Relaxed surfaces of CdSiAs2 (I-42d)

Miller indices refer to the conventional cell with roughly a = 5.8 Å, c = 10.8 Å. A slab's termination, or an adsorbate's site, needn't be the most stable one. Unless it was free, the lattice is the bulk crystal's, which may come from another functional.

A (110) slab (12 As, 6 Cd and 6 Si atoms), relaxed in r2SCAN+rVV10:
24
Lattice="6.8552 0 0 -1.7788 6.6204 0 0 0 25.1424" pbc="T T F"
As 2.812 5.934 6.805
As -0.094 2.36 7.382
Si 6.443 0.06 7.84
Cd 2.313 3.532 7.76
As -0.661 5.648 9.247
Cd 1.851 6.578 9.244
Si -0.813 3.281 9.427
As 3.808 2.556 9.688
As 0.376 2.579 11.36
Cd -1.683 6.586 11.539
Si 2.626 3.265 11.597
As 2.698 5.626 11.606
As 3.587 2.316 13.536
Si 1.736 6.575 13.546
Cd -0.794 3.276 13.603
As -0.514 5.889 13.782
As 2.919 5.867 15.454
Si -1.703 6.591 15.716
As 0.229 2.337 15.896
Cd 2.74 3.268 15.898
Si 5.554 3.37 17.302
Cd 3.202 0.222 17.382
As -0.984 5.67 17.76
As 3.702 2.623 18.338

A (102) slab (24 As, 12 Cd and 12 Si atoms), relaxed in r2SCAN+rVV10:
48
Lattice="5.8991 0 0 0 16.0491 0 0 0 24.6982" pbc="T T F"
As 4.364 2.294 6.879
As 4.769 5.99 7.06
As 3.973 13.981 7.067
As 4.312 9.678 7.433
Cd 5.447 0 7.704
Cd 5.56 12.04 7.771
Si 5.529 3.934 7.857
Si 5.659 7.899 8.028
Cd 3.123 1.788 9.217
Cd 3.071 5.789 9.169
Si 3.093 13.869 9.197
As 1.633 7.979 9.306
As 1.776 11.885 9.325
As 1.345 3.806 9.423
Si 3.022 9.914 9.389
As 1.564 15.702 9.421
As 4.487 13.902 11.142
As 4.762 1.665 11.321
Si 0.118 15.702 11.308
Si 0.116 3.664 11.432
As 4.505 5.479 11.408
Cd 0.039 7.688 11.448
As 4.278 9.74 11.375
Cd 0.119 11.753 11.387
Cd 2.989 1.532 13.25
As 1.556 3.741 13.29
Si 3.066 5.556 13.266
Cd 3.068 13.516 13.311
As 1.329 15.529 13.323
As 1.813 7.554 13.377
Si 3.067 9.567 13.39
As 1.537 11.366 13.556
As 4.295 5.414 15.275
As 4.513 9.567 15.277
Si 0.073 15.355 15.31
As 4.583 1.241 15.392
As 4.726 13.384 15.373
Cd 0.121 3.431 15.529
Cd 0.173 7.432 15.481
Si 0.143 11.4 15.501
Si 2.709 1.32 16.67
Si 2.579 5.286 16.841
Cd 2.61 13.229 16.927
Cd 2.497 9.22 16.994
As 1.363 15.591 17.265
As 1.819 3.23 17.638
As 1.023 11.288 17.631
As 1.414 6.925 17.819

A (101) slab (24 As, 12 Cd and 12 Si atoms), relaxed in r2SCAN+rVV10 with the first 22 atoms held:
48
Lattice="6.8552 0 0 -1.7788 10.6503 0 0 0 29.9377" pbc="T T F"
Cd 4.317 1.21 11.728
Cd 0 6.535 11.728
As 3.339 3.571 12.376
As -0.978 8.896 12.376
Cd 0.889 2.844 13.024
Cd 3.428 8.169 13.024
As -0.291 5.04 13.88
As 2.247 10.365 13.88
Si 4.317 4.477 14.321
Si 0 9.802 14.321
As 0.598 1.087 14.969
As 3.136 6.412 14.969
Si 5.206 0.786 15.617
Si 0.889 6.111 15.617
As 4.229 2.886 16.058
As -0.088 8.211 16.058
Cd 1.779 2.42 16.914
Cd 4.317 7.745 16.914
As 0.801 4.781 17.562
As 3.339 10.106 17.562
Cd 5.206 4.053 18.21
Cd 0.889 9.379 18.21
As 1.829 6.682 7.47
Cd 5.27 1.23 8.249
Cd -0.623 7.217 8.206
As 2.072 4.304 8.407
As 4.645 9.298 8.578
Si -0.15 3.298 9.038
Si 2.504 8.313 9.173
As 1.398 10.433 9.575
As 5.527 5.209 9.78
Si 3.291 4.918 10.422
Si -0.877 10.249 10.386
As 0 1.741 10.882
As 2.454 6.976 11.05
As 3.931 6.25 18.917
As 1.587 0.998 19.065
Si 6.238 0.272 19.532
Si 1.754 5.714 19.523
As 5.094 2.244 20.159
As 0.418 7.55 20.353
Si 4.874 7.188 20.81
Si 2.893 1.718 20.952
As 2.143 4.16 21.402
As 4.334 9.456 21.411
Cd 1.672 9.734 21.436
Cd -0.649 4.086 21.767
As 4.099 5.57 22.503

A (103) slab (32 As, 16 Cd and 16 Si atoms), relaxed in r2SCAN+rVV10 with the first 26 atoms held:
64
Lattice="5.8991 0 0 0 20.7744 0 0 0 26.7381" pbc="T T F"
As 1.475 4.953 11.176
As 4.424 15.34 11.176
Cd 2.95 7.123 11.438
Cd 0 17.51 11.438
As 1.239 9.091 11.824
As 4.188 19.478 11.824
Cd 0 0.673 12.21
Cd 2.95 11.06 12.21
As 4.424 2.843 12.473
As 1.475 13.23 12.473
Si 0 4.61 12.983
Si 2.95 14.997 12.983
As 4.661 6.579 13.369
As 1.711 16.966 13.369
Si 0 8.547 13.755
Si 2.95 18.934 13.755
As 4.424 10.315 14.265
As 1.475 20.702 14.265
Cd 2.95 2.097 14.528
Cd 0 12.484 14.528
As 1.239 4.066 14.914
As 4.188 14.453 14.914
Cd 2.95 6.035 15.3
Cd 0 16.422 15.3
As 1.475 8.204 15.562
As 4.424 18.592 15.562
As 2.25 5.591 7.462
As 1.413 9.596 7.943
As 4.243 20.274 7.965
Si 2.726 7.692 8.368
As 3.835 3.898 8.505
As 0.929 13.995 8.452
Si 5.229 18.187 8.535
Cd 5.577 1.589 8.686
Cd 2.52 11.93 8.735
Cd 0.056 5.355 9
As 1.515 18.235 9.277
Cd 2.58 15.768 9.36
As 4.691 7.668 9.475
Si 0.034 9.615 9.875
Si 2.914 20.068 9.879
As 4.657 11.566 10.231
As 1.716 1.296 10.306
Si 2.99 3.279 10.642
Si 0.055 13.556 10.568
Si 0.04 20.266 16.096
Si 3.004 9.989 16.17
As 4.665 1.474 16.432
As 1.708 11.978 16.507
Si 5.863 3.476 16.859
Si 2.983 13.929 16.863
As 1.742 15.877 17.264
Cd 5.529 7.776 17.378
As 4.465 5.309 17.462
Cd 3.006 18.19 17.738
Cd 5.469 11.615 18.003
Cd 2.628 1.181 18.052
Si 2.28 5.358 18.203
As 0.885 19.647 18.233
As 3.879 9.549 18.286
Si 5.675 15.852 18.37
As 1.294 3.271 18.773
As 4.363 13.948 18.795
As 5.199 17.954 19.276
